Relaxed structures: amorphous Ge44Sb20Se36

A learned potential made each cell by melting and quenching, and DFT then relaxed it at 0 K.

A cell of the glass, with its volume free (Ge44Sb20Se36), relaxed in r2SCAN+rVV10:
100
Lattice="13.9557 0 0 0 13.9557 0 0 0 13.9557" pbc="T T T"
Ge 5.582 7.707 0.106
Se 10.025 5.605 0.251
Ge 11.789 4.067 0.473
Se 13.691 5.514 0.527
Ge 1.191 10.565 0.536
Se 6.41 12.074 0.55
Se 7.752 8.664 0.902
Sb 3.989 0.099 1.086
Ge 11.825 7.311 1.082
Ge 7.69 0.067 1.161
Sb 5.95 2.059 1.543
Se 3.796 8.622 1.602
Ge 11.444 0.284 1.844
Se 1.1 12.925 1.838
Sb 1.687 1.764 1.923
Se 6.066 5.586 2.183
Ge 7.014 10.506 2.275
Ge 11.601 2.676 2.495
Se 0.452 9.303 2.55
Se 10.605 9.873 2.465
Se 9.179 3.195 2.634
Se 2.596 4.534 2.705
Ge 9.331 13.636 2.942
Sb 8.528 5.873 3.095
Ge 13.091 12.978 3.181
Ge 12.682 10.56 3.527
Sb 4.774 9.798 3.621
Sb 3.629 12.728 3.616
Ge 8.984 11.304 3.659
Se 11.61 6.188 3.843
Ge 4.682 4.801 4.013
Ge 6.226 1.471 4.156
Ge 12.731 4.073 4.212
Ge 8.689 1.583 4.417
Ge 2.013 0.937 4.486
Se 6.047 13.113 4.654
Ge 1.234 4.612 4.78
Se 1.113 7.006 5.031
Se 7.516 8.599 5.149
Se 13.818 0.036 5.223
Se 7.849 4.92 5.483
Se 4.325 6.655 5.517
Ge 4.77 2.85 5.551
Sb 12.074 9.783 6.008
Sb 2.131 10.377 6.095
Ge 9.786 11.431 6.069
Sb 12.741 6.916 6.247
Ge 2.315 2.723 6.255
Ge 6.579 6.751 6.344
Se 11.872 3.556 6.418
Ge 9.918 2.13 6.509
Sb 7.539 10.305 7.144
Se 3.974 11.957 7.228
Se 9.974 7.284 7.336
Ge 3.866 8.769 7.602
Ge 6.017 3.157 7.674
Sb 10.888 13.891 7.695
Sb 2.913 0.298 7.888
Sb 0.083 10.706 8.029
Ge 8.474 3.428 8.068
Se 6.891 13.283 8.644
Sb 2.233 4.891 8.719
Sb 12.978 1.571 8.927
Ge 9.461 5.58 8.908
Se 0.012 8.177 8.928
Ge 9.112 8.979 8.943
Ge 5.284 1.161 8.974
Sb 5.986 7.226 8.954
Ge 4.878 4.785 9.113
Ge 2.343 7.505 9.124
Ge 4.335 10.59 9.383
Se 10.95 10.478 9.487
Ge 9.059 13.879 9.748
Se 11.617 5.147 9.909
Ge 1.822 13.413 10.224
Ge 8.813 2.373 10.266
Ge 11.25 2.88 10.515
Se 2.164 11.06 10.455
Se 13.416 13.545 10.586
Sb 8.271 7.096 10.722
Ge 5.876 12.119 10.768
Se 7.716 10.574 11.175
Ge 9.759 11.924 11.248
Ge 5.254 3.926 11.377
Sb 1.45 4.211 11.414
Ge 13.115 9.711 11.541
Ge 3.09 7.558 11.569
Sb 5.146 1.262 11.694
Se 7.673 3.888 11.846
Se 2.589 0.849 11.99
Ge 13.643 6.268 12.013
Se 4.891 9.064 11.977
Se 11.25 8.402 12.648
Se 12.287 2.455 12.705
Se 1.119 8.207 12.852
Sb 3.593 5.295 12.995
Se 8.816 0.565 13.095
Ge 11.235 0.037 13.208
Se 12.963 11.444 13.497
Ge 10.579 10.603 13.711

A cell of the glass, with its volume free (Ge44Sb20Se36), relaxed in r2SCAN+rVV10:
100
Lattice="13.945 0 0 0 13.945 0 0 0 13.945" pbc="T T T"
Se 3.641 0.095 0.244
Se 6.2 8.634 0.21
Ge 11.823 5.76 0.352
Se 2.112 10.552 0.376
Sb 9.147 5.601 0.623
Sb 9.154 2.695 0.858
Se 2.675 7.032 0.951
Ge 6.251 10.924 0.958
Ge 3.922 11.84 1.146
Ge 0.292 2.723 1.223
Se 2.64 3.381 1.157
Se 0.157 0.317 1.738
Se 10.723 9.038 1.798
Se 6.431 0.251 1.901
Ge 4.709 7.691 1.869
Se 10.423 13.226 1.878
Sb 6.427 2.903 1.958
Ge 11.938 11.275 2.155
Ge 2.462 0.331 2.365
Ge 12.366 5.67 2.818
Sb 8.523 7.492 2.763
Ge 8.307 13.121 2.936
Se 5.86 5.931 3.013
Se 7.484 10.883 2.994
Ge 3.121 2.453 3.383
Ge 13.353 3.506 3.424
Se 3.295 12.316 3.405
Ge 9.863 1.943 3.666
Se 4.28 9.122 3.658
Sb 0.782 10.076 3.671
Ge 10.238 5.854 4.089
Sb 0.043 7.314 4.242
Se 8.705 4.008 4.416
Ge 5.432 2.377 4.461
Se 12.47 11.087 4.574
Ge 1.508 3.74 4.707
Sb 12.256 1.57 4.929
Ge 2.289 6.045 5.136
Ge 4.745 7.112 5.124
Se 8.68 0.097 5.174
Se 9.509 9.184 5.44
Se 5.822 12.065 5.646
Ge 6.292 0.446 5.914
Ge 1.924 10.592 6.078
Se 5.174 4.155 6.159
Se 2.047 12.958 6.206
Ge 11.05 5.524 6.4
Sb 7.48 8.008 6.577
Se 1.364 2.359 6.661
Ge 11.436 3.121 6.941
Sb 12.936 7.276 6.955
Se 3.765 9.339 7.024
Sb 11.051 9.827 7.477
Se 9.366 2.16 7.733
Sb 1.554 6.312 7.75
Ge 5.228 11.114 7.742
Se 12.213 13.437 7.692
Ge 9.136 6.258 7.766
Se 0.324 10.195 7.775
Sb 9.12 11.901 8.084
Ge 5.657 1.127 8.239
Ge 6.038 3.542 8.339
Ge 0.596 12.643 8.255
Ge 0.908 3.844 8.494
Ge 7.303 9.989 8.473
Ge 8.375 4.098 8.733
Sb 3.049 0.521 8.924
Ge 12.6 2.99 9.124
Se 4.794 7.025 9.338
Se 10.005 7.843 9.397
Ge 4.606 12.421 9.693
Se 6.701 13.669 9.878
Sb 12.772 0.453 10.049
Ge 4.801 4.728 10.097
Ge 12.191 6.734 10.115
Ge 2.55 3.807 10.346
Sb 0.888 8.805 10.405
Se 12.221 10.766 10.505
Ge 10.091 11.94 10.541
Se 7.037 9.381 10.82
Ge 11.585 4.361 10.884
Se 1.799 11.285 10.916
Ge 9.121 3.993 11.078
Ge 3.498 8.156 11.086
Se 10.46 0.235 11.328
Se 3.158 1.696 11.29
Sb 4.339 10.672 11.712
Se 1.505 5.229 11.974
Sb 7.9 6.173 12.076
Ge 8.721 10.606 12.106
Sb 7.866 1.991 12.293
Ge 11.892 7.482 12.495
Sb 5.786 4.201 12.607
Ge 3.619 6.273 12.782
Ge 12.729 10.79 12.97
Se 0.045 8.594 13.062
Ge 0.936 12.407 13.09
Se 7.48 12.225 13.315
Sb 12.142 3.26 13.413
Ge 10.592 9.427 13.358

A cell of the glass, with its volume free (Ge44Sb20Se36), relaxed in r2SCAN+rVV10:
100
Lattice="14.0934 0 0 0 14.0934 0 0 0 14.0934" pbc="T T T"
Ge 7.881 11.819 0.021
Ge 5.023 0.323 0.063
Ge 13.734 12.641 0.063
Se 10.202 10.911 0.151
Se 1.343 0.246 0.322
Ge 4.443 11.898 0.318
Se 11.78 7.438 0.39
Ge 9.803 8.721 0.986
Se 9.424 3.616 1.125
Se 2.845 3.393 1.223
Sb 6.606 6.264 1.842
Sb 1.157 8.314 1.793
Ge 8.142 1.69 1.897
Se 12.077 1.264 1.981
Ge 4.328 1.653 2.01
Ge 5.634 8.762 2.123
Sb 0.366 5.446 2.284
Ge 13.088 13.155 2.446
Ge 11.954 6.235 2.452
Se 3.392 11.803 2.496
Se 7.291 12.33 2.451
Ge 9.971 0.337 2.961
Ge 10.059 4.788 3.138
Ge 3.486 8.023 3.182
Sb 6.211 3.013 3.303
Ge 9.346 8.869 3.437
Ge 3.244 14.023 3.407
Ge 13.215 2.947 3.548
Ge 7.13 10.216 3.499
Sb 10.964 12.007 3.634
Ge 8.435 6.558 3.728
Se 13.745 9.462 3.742
Sb 3.899 5.457 3.99
Ge 11.655 8.089 4.044
Ge 0.873 13.81 4.027
Sb 1.217 5.422 5.045
Sb 11.187 3.605 5.217
Se 3.132 9.205 5.213
Ge 9.992 1.222 5.26
Se 0.106 1.544 5.325
Ge 4.349 0.07 5.608
Se 6.123 10.229 5.704
Ge 5.784 2.062 5.783
Se 1.127 12.175 5.766
Sb 0.863 8.248 5.874
Se 7.8 5.901 5.962
Se 11.799 6.953 6.148
Sb 11.597 13.349 6.205
Sb 5.281 6.525 6.331
Ge 7.971 1.333 6.679
Ge 5.628 12.343 6.703
Se 9.088 9.742 6.834
Ge 4.986 4.005 7.256
Sb 2.396 13.755 7.433
Se 12.694 10.387 7.528
Ge 11.053 8.705 7.59
Ge 9.679 11.971 7.582
Ge 7.598 13.278 7.867
Se 2.68 3.649 8.029
Se 10.208 4.407 8.442
Se 3.944 11.836 8.404
Ge 8.534 2.783 8.568
Sb 2.308 9 8.851
Se 11.348 0.679 9.165
Se 0.658 6.868 9.173
Ge 0.025 10.242 9.451
Sb 6.36 3.806 9.589
Se 4.457 6.741 9.645
Se 10.691 7.582 9.636
Ge 2.573 5.357 9.691
Sb 5.142 1.224 9.824
Ge 8.069 7.009 9.779
Se 13.447 3.503 9.958
Se 0.207 12.552 9.951
Se 10.185 11.583 10.064
Ge 9.29 1.277 10.293
Se 7.408 9.316 10.353
Sb 7.311 13.531 10.526
Ge 12.061 13.041 10.609
Ge 11.245 4.465 10.733
Ge 9.696 9.372 11.334
Ge 13.606 6.955 11.509
Sb 3.667 8.825 11.512
Se 13.069 9.417 11.453
Sb 1.458 1.014 11.956
Se 10.117 2.613 12.042
Ge 2.07 4.846 12.046
Ge 4.077 1.566 12.24
Se 8.835 6.197 12.2
Ge 7.356 4.108 12.339
Sb 14.004 3.4 12.465
Se 1.881 7.203 12.781
Se 2.521 11.045 12.752
Se 11.984 13.82 12.857
Se 5.455 5.543 13.081
Ge 3.902 3.799 13.197
Sb 6.131 9.61 13.728
Ge 0.352 10.217 13.657
Se 7.31 1.072 13.803
Ge 7.902 7.594 13.988

A cell of the glass, with its volume free (Ge44Sb20Se36), relaxed in r2SCAN+rVV10:
100
Lattice="14.0579 0 0 0 14.0579 0 0 0 14.0579" pbc="T T T"
Se 4.711 7.143 0.007
Ge 2.83 3.578 0.138
Ge 0.101 9.79 0.193
Ge 10.824 7.259 0.284
Sb 6.793 3.911 0.74
Se 9.14 0.737 0.83
Sb 0.977 7.312 0.952
Se 3.668 10.307 1.033
Ge 6.041 10.818 0.978
Ge 8.511 7.778 1.082
Sb 0.394 12.291 1.212
Ge 4.31 13.962 1.287
Se 10.699 10.995 1.577
Sb 4.577 2.499 1.906
Ge 12.582 6.716 1.918
Sb 1.212 4.162 2.23
Se 12.661 4.352 2.177
Sb 6.867 6.216 2.535
Se 0.957 1.599 2.635
Ge 8.982 9.605 2.688
Se 6.99 10.887 3.152
Se 4.144 12.971 3.476
Ge 1.568 7.62 3.578
Se 3.799 8.499 3.767
Sb 11.311 0.982 3.861
Sb 9.074 4.977 3.971
Ge 12.251 8.096 4.052
Sb 4.086 4.734 4.254
Se 0.181 9.415 4.297
Sb 12.766 12.513 4.275
Se 9.128 13.665 4.416
Sb 5.744 0.748 4.466
Ge 1.471 1.831 4.958
Sb 10.159 9.439 5.051
Ge 1.809 5.701 5.255
Ge 3.786 2.356 5.422
Ge 0.832 13.609 5.636
Se 7.677 3.765 5.795
Ge 9.794 6.838 5.818
Sb 14.019 3.838 6.016
Se 12.217 6.665 5.977
Ge 4.08 8.273 6.111
Se 11.195 1.947 6.305
Ge 5.755 5.126 6.286
Se 6.387 7.462 6.286
Ge 9.51 0.293 6.669
Sb 6.82 11.052 6.733
Ge 12.154 12.129 6.878
Ge 6.029 13.644 6.906
Ge 2.633 12.423 6.967
Se 2.41 6.989 7.219
Sb 4.21 10.422 7.622
Se 13.707 13.869 7.838
Se 7.645 1.043 7.91
Ge 3.467 2.418 7.866
Se 13.197 10.228 7.874
Se 10.158 12.527 8.053
Ge 4.019 0.043 8.291
Ge 9.501 6.814 8.359
Ge 0.851 11.772 8.51
Sb 0.936 3.049 8.625
Sb 4.702 4.602 8.721
Se 9.698 9.146 8.731
Ge 7.423 9.834 9.087
Se 10.726 3.56 9.264
Se 13.362 6.79 9.374
Sb 5.506 7.869 9.637
Se 6.994 3.873 9.674
Ge 11.26 5.798 9.838
Ge 7.587 6.17 9.789
Ge 0.878 5.224 10.318
Se 7.62 11.71 10.562
Sb 5.076 14.011 10.766
Ge 1.122 11.872 10.947
Se 2.669 6.451 11.126
Se 9.575 0.484 11.201
Se 13.091 12.911 11.21
Ge 11.282 2.32 11.316
Se 3.888 2.169 11.35
Ge 13.817 2.029 11.617
Se 10.884 10.013 11.712
Se 1.255 9.6 12.028
Ge 3.255 12.523 11.956
Se 8.174 6.533 12.067
Se 13.767 4.453 12.248
Ge 10.467 5.886 12.25
Ge 5.46 8.556 12.258
Ge 8.896 11.093 12.51
Ge 3.656 10.234 12.681
Ge 1.954 1.733 12.838
Sb 4.803 4.882 12.788
Ge 8.271 2.154 13.01
Se 10.355 3.686 13.258
Ge 10.025 13.27 13.288
Ge 7.403 9.397 13.578
Ge 12.592 13.289 13.551
Ge 11.652 9.531 13.917
Ge 2.335 13.605 13.938
Se 13.013 1.517 13.976
Se 6.106 12.99 14.054

A cell of the glass, with its volume free (Ge44Sb20Se36), relaxed in r2SCAN+rVV10:
100
Lattice="13.9885 0 0 0 13.9885 0 0 0 13.9885" pbc="T T T"
Ge 4.222 5.28 0.085
Se 0.277 9.856 0.302
Ge 4.463 2.876 0.384
Se 11.444 7.384 0.445
Ge 1.827 5.634 0.529
Ge 2.289 2.04 1.157
Se 3.146 12.123 1.263
Sb 7.559 13.905 1.261
Sb 0.26 3.717 1.485
Se 5.431 6.718 1.539
Ge 8.702 5.262 1.796
Ge 6.095 2.047 2.015
Se 1.691 7.488 1.996
Sb 10.599 9.199 2.136
Se 6.616 10.286 2.267
Ge 13.7 12.761 2.269
Ge 12.992 10.403 2.388
Ge 5.531 12.449 2.474
Se 10.858 3.917 2.608
Ge 9.268 1.969 2.85
Se 12.667 0.768 3.045
Ge 3.648 6.838 3.123
Se 7.337 3.686 3.308
Ge 1.989 12.799 3.317
Ge 2.494 1.181 3.443
Se 11.072 7.406 3.977
Se 4.812 1.586 4.066
Ge 1.136 4.367 4.111
Se 3.553 4.664 4.063
Se 7.672 7.435 4.233
Se 0.414 9.698 4.192
Ge 6.145 9.249 4.337
Se 11.216 11.573 4.627
Se 3.919 8.524 4.759
Sb 11.561 4.525 5.029
Ge 13.107 7.927 5.026
Se 9.384 1.067 5.168
Sb 5.531 13.249 5.307
Ge 13.292 0.71 5.381
Ge 1.343 2.195 5.389
Se 0.673 6.225 5.662
Sb 2.98 11.871 5.731
Sb 8.642 11.878 5.751
Ge 11.371 2.081 6.097
Ge 12.668 12.392 6.277
Se 6.309 10.428 6.392
Ge 8.374 7.285 6.53
Ge 9.482 5.053 6.656
Sb 7.5 3.153 7.028
Ge 5.339 1.199 7.246
Se 12.101 8.619 7.242
Ge 2.85 1.71 7.38
Sb 9.571 9.543 7.431
Se 1.906 13.416 7.537
Se 1.572 9.085 7.685
Ge 13.616 10.495 7.732
Sb 6.07 7.16 7.987
Se 11.235 13.042 8.085
Ge 11.2 2.503 8.526
Sb 8.233 12.991 8.516
Ge 8.881 1.599 8.761
Sb 11.145 5.192 8.776
Se 1.865 5.606 8.885
Ge 6.984 4.871 9.003
Se 5.75 13.745 9.147
Se 4.382 10.66 9.425
Ge 2.431 3.314 9.475
Sb 13.144 1.007 9.686
Sb 7.197 9.098 9.777
Ge 2.43 9.346 9.94
Ge 13.093 10.713 10.152
Ge 8.994 5.412 10.37
Sb 4.984 3.747 10.454
Sb 10.691 11.733 10.747
Ge 2.475 6.891 10.838
Se 12.714 8.437 10.848
Ge 13.277 4.814 11.101
Se 1.261 11.092 11.106
Ge 9.041 1.502 11.24
Sb 9.308 7.857 11.338
Sb 3.191 0.017 11.442
Ge 11.222 0.338 11.458
Sb 0.839 2.567 11.548
Ge 4.66 11.618 11.67
Ge 4.602 6.04 11.795
Ge 5.891 8.197 11.941
Se 7.041 12.051 12.037
Ge 9.537 3.778 12.084
Ge 5.078 1.71 12.289
Ge 7.198 0.42 12.616
Se 0.73 6.545 12.553
Se 11.686 4.289 12.959
Se 4.176 9.566 12.953
Ge 12.31 9.135 13.104
Se 10.681 10.858 13.318
Se 7.728 7.853 13.402
Sb 13.548 12.799 13.592
Se 11.872 0.837 13.691
Se 8.044 3.734 13.939
Ge 2.024 13.918 13.862

A cell of the glass, with its volume free (Ge44Sb20Se36), relaxed in r2SCAN+rVV10:
100
Lattice="13.9664 0 0 0 13.9664 0 0 0 13.9664" pbc="T T T"
Se 8.443 2.477 0.14
Ge 4.394 2.311 0.436
Se 0.949 8.364 0.632
Se 3.937 13.938 0.599
Se 12.148 1.52 0.765
Sb 13.097 11.72 0.756
Se 9.138 8.499 0.957
Ge 2.425 3.717 1.145
Se 3.631 5.731 1.104
Se 5.133 9.269 1.128
Se 12.988 5.422 1.184
Ge 6.598 2.514 1.743
Ge 8.676 10.766 1.696
Sb 1.06 -0.001 2.244
Ge 7.034 0.176 2.467
Se 9.433 0.6 2.615
Se 6.724 6.243 2.627
Ge 6.304 10.776 2.706
Sb 1.303 11.202 2.675
Se 9.923 4.729 2.76
Ge 8.931 7.389 3.305
Sb 10.613 11.775 3.313
Ge 1.744 3.362 3.67
Ge 7.801 3.852 3.665
Se 3.413 8.383 3.727
Se 2.842 1.138 3.844
Sb 12.7 0.435 3.866
Ge 5.558 7.547 4.32
Ge 13.394 2.917 4.538
Se 7.228 9.28 4.452
Sb 4.404 11.891 4.463
Ge 10.994 3.608 4.617
Se 0.23 6.483 4.561
Se 11.77 9.773 4.64
Ge 9.187 1.824 4.718
Ge 6.577 13.415 4.855
Ge 13.852 10.92 4.954
Se 5.131 3.011 5.083
Sb 8.78 11.903 5.549
Ge 2.164 7.519 5.6
Ge 3.079 4.014 5.763
Ge 6.83 4.518 5.939
Ge 2.452 13.873 5.984
Sb 13.652 13.255 6.248
Ge 5.519 6.522 6.511
Ge 1.053 9.469 6.59
Sb 10.167 0.183 6.66
Ge 11.094 4.921 6.72
Ge 13.145 6.341 6.717
Se 9.458 6.63 6.718
Ge 0.006 2.927 7.031
Sb 5.061 11.14 7.18
Sb 5.435 0.109 7.284
Se 2.306 2.14 7.294
Ge 3.226 6.012 7.334
Se 13.25 8.434 7.877
Se 0.56 4.969 8.134
Sb 6.818 8.242 8.097
Ge 9.851 9.796 8.244
Ge 2.586 10.644 8.199
Ge 8.021 13.868 8.307
Sb 7.405 3.505 8.366
Ge 8.203 6.053 8.733
Se 11.459 11.825 8.71
Se 12.701 1.903 8.753
Ge 11.029 3.662 8.974
Sb 1.522 12.949 9.042
Se 7.966 11.537 9.15
Sb 4.712 4.142 9.522
Se 11.973 5.579 10.208
Ge 13.326 11.95 10.239
Ge 5.261 8.216 10.258
Sb 2.68 8.923 10.264
Ge 9.845 6.619 10.493
Se 8.666 0.567 10.609
Se 10.216 8.933 10.577
Ge 9.892 12.215 10.845
Se 4.923 0.221 10.916
Ge 10.138 2.531 11.089
Se 2.062 2.537 11.207
Se 5.255 6.009 11.269
Se 13.597 9.789 11.254
Se 12.266 13.564 11.602
Sb 2.533 13.398 11.735
Ge 4.45 2.506 11.755
Se 6.801 9.415 11.822
Sb 7.84 3.813 11.997
Se 1.194 5.857 12.017
Ge 3.098 10.808 12.113
Se 9.097 6.021 12.727
Ge 0.946 3.673 13.033
Ge 5.313 10.793 13.238
Ge 13.172 7.054 13.271
Ge 2.885 7.233 13.292
Ge 0.888 10.394 13.252
Sb 12.198 3.679 13.361
Ge 13.881 0.204 13.493
Se 8.961 11.925 13.628
Sb 6.571 13.236 13.746
Ge 6.976 7.579 13.823
